Relaxed structures from a DFT study of the step O-H* + Hf(OMe)4 → O-Hf(OMe)3* + MeOH on α-cristobalite SiO2(101) with 4.9 single silanols per nm²

They can include metastable forms, forms that only their symmetry keeps from distorting, and reference structures, such as a clean host or a free molecule. Many lattices were held, and may come from another functional. Learned potentials proposed many of the starting structures, and made any amorphous part.

A slab (3 C, 24 H, 1 Hf, 67 O and 32 Si atoms), relaxed in r2SCAN+rVV10 with the first 40 atoms held:
127
Lattice="12.8567 0 0 -2.0524 12.6918 0 0 0 23" pbc="T T F"
H 7.08 2.814 4.75
H 3.353 5.987 4.75
H -0.375 9.16 4.75
H 8.755 12.333 4.75
H 1.73 0.184 5.224
H 10.859 3.357 5.224
H 7.132 6.53 5.224
H 3.405 9.703 5.224
O 5.86 1.102 6.082
Si 6.589 2.542 6.105
O 2.133 4.275 6.082
Si 2.862 5.715 6.105
O 11.262 7.448 6.082
Si -0.866 8.888 6.105
O 7.535 10.621 6.082
Si 8.264 12.061 6.105
O 9.266 0.518 6.524
O 5.539 3.691 6.524
O 1.812 6.864 6.524
O 10.942 10.037 6.524
Si 2.254 0.294 6.593
O 0 2.816 6.648
Si 11.383 3.467 6.593
O 9.129 5.989 6.648
Si 7.656 6.64 6.593
O 5.402 9.162 6.648
Si 3.929 9.813 6.593
O 1.675 12.335 6.648
O 2.383 1.84 7.04
O 11.512 5.013 7.04
O 7.785 8.186 7.04
O 4.058 11.358 7.04
Si 5.232 0.017 7.095
Si 1.505 3.19 7.095
Si 10.634 6.363 7.095
Si 6.907 9.536 7.095
O 7.806 2.577 7.164
O 4.078 5.75 7.164
O 0.351 8.923 7.164
O 9.48 12.096 7.164
Si 9.109 1.721 7.6
O 10.409 2.677 7.617
Si 5.378 4.894 7.605
O 6.681 5.848 7.616
Si 1.648 8.063 7.599
O 2.952 9.019 7.618
Si 10.781 11.238 7.6
O -0.773 12.194 7.617
O 5.247 0.664 8.575
O 1.548 3.836 8.572
O 10.64 7.007 8.576
O 6.931 10.156 8.586
O 8.942 1.135 9.1
O 5.186 4.327 9.106
O 1.427 7.457 9.079
O 10.58 10.66 9.093
Si 4.586 0.418 10.024
O 0.106 2.164 9.976
Si 0.886 3.584 10.016
O 9.202 5.369 10.031
Si 9.997 6.78 10.037
O 5.474 8.516 10.047
Si 6.296 9.907 10.043
O 1.777 11.682 10.002
O 3.585 1.621 10.399
O -0.14 4.784 10.351
O 8.994 7.995 10.393
O 5.287 11.135 10.381
Si 9.456 1.375 10.619
Si 5.683 4.532 10.636
Si 1.944 7.655 10.599
Si -1.747 10.867 10.61
O 3.41 7.011 10.79
O -0.286 10.21 10.796
O 10.917 0.749 10.881
O 7.148 3.888 10.85
O 9.554 2.94 10.979
O 5.811 6.093 11.032
O 2.101 9.223 10.952
O -1.598 12.434 10.975
O 5.784 0.443 11.127
Si 12.473 1.113 11.114
Si 8.683 4.296 11.133
O 11.181 6.781 11.139
Si 4.927 7.443 11.146
Si 1.253 10.596 11.097
O 2.034 3.595 11.154
O 7.451 9.944 11.171
Si 5.075 12.318 11.447
Si 3.363 2.757 11.547
Si -0.368 5.906 11.5
O 8.399 0.598 11.583
O 4.642 3.749 11.596
O 0.909 6.899 11.588
Si 8.804 9.122 11.55
O 10.062 10.134 11.594
O -0.15 1.781 12.584
O 8.82 4.903 12.63
O 5.141 8.036 12.633
O 1.511 11.197 12.561
H 0.758 1.74 12.921
H 9.71 5.101 12.947
O -0.7 5.186 12.922
O 4.746 11.63 12.927
O 3.04 2.101 12.987
H -0.371 4.289 13.048
O 8.676 8.484 13.029
H 4.534 8.654 13.095
H 7.932 7.893 13.185
H 5.256 10.849 13.193
H 6.08 2.277 13.381
H 3.726 1.57 13.455
Hf 2.719 11.421 14.081
O 5.055 0.684 14.217
C 6.069 1.668 14.293
O 3.828 9.745 14.342
H 7.057 1.211 14.411
H 5.885 2.328 15.147
H 4.312 7.931 15.202
H 2.601 8.39 15.351
C 3.628 8.77 15.363
O 1.596 11.134 15.586
H -0.27 10.701 16.314
H 3.829 9.197 16.351
C 0.716 11.023 16.663
H 0.611 11.988 17.172
H 1.087 10.287 17.385

A slab (3 C, 24 H, 1 Hf, 67 O and 32 Si atoms), relaxed in rev-vdW-DF2 with the first 40 atoms held:
127
Lattice="12.8567 0 0 -2.0524 12.6918 0 0 0 23" pbc="T T F"
H 7.08 2.814 4.75
H 3.353 5.987 4.75
H -0.375 9.16 4.75
H 8.755 12.333 4.75
H 1.73 0.184 5.224
H 10.859 3.357 5.224
H 7.132 6.53 5.224
H 3.405 9.703 5.224
O 5.86 1.102 6.082
Si 6.589 2.542 6.105
O 2.133 4.275 6.082
Si 2.862 5.715 6.105
O 11.262 7.448 6.082
Si -0.866 8.888 6.105
O 7.535 10.621 6.082
Si 8.264 12.061 6.105
O 9.266 0.518 6.524
O 5.539 3.691 6.524
O 1.812 6.864 6.524
O 10.942 10.037 6.524
Si 2.254 0.294 6.593
O 0 2.816 6.648
Si 11.383 3.467 6.593
O 9.129 5.989 6.648
Si 7.656 6.64 6.593
O 5.402 9.162 6.648
Si 3.929 9.813 6.593
O 1.675 12.335 6.648
O 2.383 1.84 7.04
O 11.512 5.013 7.04
O 7.785 8.186 7.04
O 4.058 11.358 7.04
Si 5.232 0.017 7.095
Si 1.505 3.19 7.095
Si 10.634 6.363 7.095
Si 6.907 9.536 7.095
O 7.806 2.577 7.164
O 4.078 5.75 7.164
O 0.351 8.923 7.164
O 9.48 12.096 7.164
Si 9.11 1.716 7.621
O 10.418 2.679 7.648
Si 5.378 4.888 7.626
O 6.69 5.849 7.648
Si 1.649 8.058 7.621
O 2.962 9.02 7.649
Si 10.781 11.233 7.622
O -0.763 12.194 7.648
O 5.25 0.675 8.587
O 1.551 3.848 8.582
O 10.639 7.018 8.588
O 6.933 10.168 8.597
O 8.933 1.114 9.127
O 5.172 4.306 9.133
O 1.419 7.442 9.11
O 10.56 10.645 9.121
Si 4.579 0.422 10.044
O 0.113 2.149 9.995
Si 0.88 3.589 10.034
O 1.784 11.664 10.018
O 9.203 5.36 10.057
Si 9.989 6.79 10.06
O 5.479 8.501 10.07
Si 6.287 9.914 10.062
O 3.549 1.619 10.416
O -0.172 4.786 10.364
O 8.964 8.004 10.415
O 5.251 11.139 10.394
Si 1.958 7.63 10.639
Si -1.736 10.842 10.643
Si 9.474 1.352 10.651
Si 5.698 4.502 10.669
O 3.428 6.959 10.822
O -0.274 10.149 10.804
O 10.936 0.693 10.909
O 7.165 3.827 10.867
O 9.609 2.926 11.012
O 2.146 9.205 11.005
O -1.545 12.416 11.017
O 5.859 6.072 11.071
Si 1.264 10.574 11.129
O 5.773 0.473 11.169
Si 12.495 1.093 11.153
O 2.028 3.628 11.19
Si 8.7 4.273 11.172
O 11.175 6.815 11.177
Si 4.949 7.419 11.186
O 7.439 9.982 11.211
Si -0.384 5.902 11.54
Si 5.062 12.321 11.486
O 8.408 0.59 11.637
Si 3.347 2.754 11.587
O 0.919 6.881 11.649
Si 8.786 9.127 11.597
O 4.655 3.728 11.656
O 10.072 10.122 11.656
O -0.138 1.773 12.633
O 1.491 11.193 12.603
O 8.812 4.873 12.686
O 5.166 8.014 12.687
H 0.782 1.733 12.974
O 2.997 2.088 13.033
H 9.71 5.074 13.015
O -0.746 5.167 12.963
O 4.726 11.628 12.977
H -0.415 4.257 13.083
O 8.63 8.48 13.084
H 4.547 8.641 13.146
H 7.829 7.949 13.241
H 5.253 10.85 13.256
H 3.692 1.557 13.515
H 6.054 2.338 13.584
Hf 2.687 11.405 14.145
O 5.013 0.679 14.293
O 3.816 9.729 14.407
C 6.032 1.659 14.455
H 7.027 1.189 14.55
H 2.696 8.162 15.239
H 5.837 2.259 15.361
H 4.473 8.032 15.41
C 3.623 8.734 15.42
O 1.541 11.107 15.641
H -0.387 10.785 16.297
H 3.56 9.196 16.42
C 0.61 11.052 16.688
H 0.541 12.031 17.195
H 0.909 10.291 17.43

A slab (3 C, 24 H, 1 Hf, 67 O and 32 Si atoms), relaxed in PBEsol with the first 40 atoms held:
127
Lattice="12.8567 0 0 -2.0524 12.6918 0 0 0 23" pbc="T T F"
H 7.08 2.814 4.75
H 3.353 5.987 4.75
H -0.375 9.16 4.75
H 8.755 12.333 4.75
H 1.73 0.184 5.224
H 10.859 3.357 5.224
H 7.132 6.53 5.224
H 3.405 9.703 5.224
O 5.86 1.102 6.082
Si 6.589 2.542 6.105
O 2.133 4.275 6.082
Si 2.862 5.715 6.105
O 11.262 7.448 6.082
Si -0.866 8.888 6.105
O 7.535 10.621 6.082
Si 8.264 12.061 6.105
O 9.266 0.518 6.524
O 5.539 3.691 6.524
O 1.812 6.864 6.524
O 10.942 10.037 6.524
Si 2.254 0.294 6.593
O 0 2.816 6.648
Si 11.383 3.467 6.593
O 9.129 5.989 6.648
Si 7.656 6.64 6.593
O 5.402 9.162 6.648
Si 3.929 9.813 6.593
O 1.675 12.335 6.648
O 2.383 1.84 7.04
O 11.512 5.013 7.04
O 7.785 8.186 7.04
O 4.058 11.358 7.04
Si 5.232 0.017 7.095
Si 1.505 3.19 7.095
Si 10.634 6.363 7.095
Si 6.907 9.536 7.095
O 7.806 2.577 7.164
O 4.078 5.75 7.164
O 0.351 8.923 7.164
O 9.48 12.096 7.164
Si 9.112 1.718 7.615
O 10.415 2.68 7.636
Si 5.38 4.891 7.623
O 6.688 5.851 7.635
Si 1.649 8.06 7.615
O 2.959 9.02 7.638
Si 10.784 11.237 7.615
O -0.765 12.194 7.636
O 5.242 0.658 8.588
O 1.559 3.844 8.577
O 10.642 7.008 8.586
O 6.911 10.147 8.605
O 8.958 1.129 9.127
O 5.198 4.333 9.14
O 1.417 7.459 9.105
O 10.58 10.674 9.124
O 0.115 2.156 9.981
Si 0.889 3.587 10.025
Si 4.591 0.425 10.053
O 9.175 5.385 10.053
Si 9.993 6.79 10.056
O 5.454 8.524 10.118
Si 6.291 9.913 10.084
O 1.796 11.674 10.069
O -0.159 4.782 10.345
O 3.569 1.626 10.414
O 8.997 8.022 10.408
O 5.283 11.15 10.438
Si 1.936 7.637 10.637
Si -1.741 10.881 10.649
Si 9.475 1.389 10.653
Si 5.686 4.536 10.685
O 3.404 6.979 10.824
O -0.283 10.2 10.839
O 7.153 3.886 10.929
O 10.936 0.757 10.953
O 9.583 2.962 11
O 2.108 9.205 11.019
O -1.568 12.448 11.035
O 5.818 6.098 11.104
O 5.797 0.498 11.153
Si 12.499 1.136 11.166
O 2.033 3.623 11.178
Si 8.696 4.313 11.186
O 11.174 6.792 11.171
Si 4.911 7.442 11.22
O 7.456 9.966 11.213
Si 1.259 10.584 11.163
Si -0.385 5.883 11.526
Si 5.079 12.351 11.498
O 8.417 0.624 11.637
Si 3.35 2.755 11.58
O 0.903 6.874 11.637
Si 8.811 9.133 11.591
O 4.643 3.743 11.651
O 10.067 10.156 11.65
O -0.088 1.84 12.623
O 1.506 11.167 12.648
O 8.886 4.914 12.688
O 5.101 8.002 12.73
H 0.85 1.813 12.922
O -0.748 5.128 12.934
O 2.987 2.092 13.018
H -0.442 4.203 13.013
H 9.812 5.074 12.965
O 4.719 11.721 13.005
O 8.69 8.487 13.077
H 7.964 7.854 13.216
H 4.548 8.704 13.171
H 5.175 10.909 13.33
H 3.672 1.537 13.506
H 5.691 2.604 13.952
Hf 2.72 11.433 14.148
O 4.908 0.715 14.292
H 6.893 1.355 14.395
O 3.962 9.832 14.404
C 5.864 1.715 14.586
H 4.486 8.005 15.236
C 3.985 8.948 15.52
H 5.788 2.024 15.645
O 1.66 11.062 15.68
H 2.961 8.713 15.863
H 4.544 9.395 16.362
H -0.164 10.572 16.498
C 0.836 10.938 16.796
H 0.714 11.914 17.304
H 1.266 10.22 17.522
